Relaxed crystal structures

Bi3Cu3O11 (Pn-3), relaxed in r2SCAN:
{"group": "Pn-3", "origin": 2, "cell": {"a": 9.062}, "sites": [["Bi", "8e", 0.3901, 0.3901, 0.3901], ["Bi", "4b", 0, 0, 0], ["Cu", "12g", 0.4073, 0.75, 0.25], ["O", "8e", 0.1436, 0.1436, 0.1436], ["O", "12f", 0.6103, 0.25, 0.25], ["O", "24h", 0.5807, 0.2389, 0.5355]]}

AgBi2O6 (C2/m), relaxed in r2SCAN:
{"group": "C2/m", "cell": {"a": 5.467, "b": 9.82, "c": 4.704, "beta": 94.77}, "sites": [["Ag", "2a", 0, 0, 0], ["Bi", "4h", 0, 0.3327, 0.5], ["O", "4i", 0.3395, 0, 0.2588], ["O", "8j", 0.1932, 0.1775, 0.7384]]}

Bi4Co6O19 (I23), relaxed in r2SCAN:
{"group": "I23", "cell": {"a": 8.549}, "sites": [["Bi", "8c", 0.1655, 0.1655, 0.1655], ["Co", "12e", 0.1577, 0.5, 0], ["O", "2a", 0, 0, 0], ["O", "12d", 0.3565, 0, 0], ["O", "24f", 0.329, -0.0297, 0.2868]]}

Bi4Mn6O19 (I23), relaxed in SCAN:
{"group": "I23", "cell": {"a": 8.64}, "sites": [["Bi", "8c", 0.1639, 0.1639, 0.1639], ["Mn", "12e", 0.1589, 0.5, 0], ["O", "2a", 0, 0, 0], ["O", "12d", 0.3522, 0, 0], ["O", "24f", 0.3292, -0.0293, 0.2868]]}

BiNi2O6 (P-31m), relaxed in r2SCANh:
{"group": "P-31m", "cell": {"a": 4.824, "c": 4.642}, "sites": [["Bi", "1a", 0, 0, 0], ["Ni", "2d", "1/3", "2/3", 0.5], ["O", "6k", 0.3676, 0, 0.2804]]}
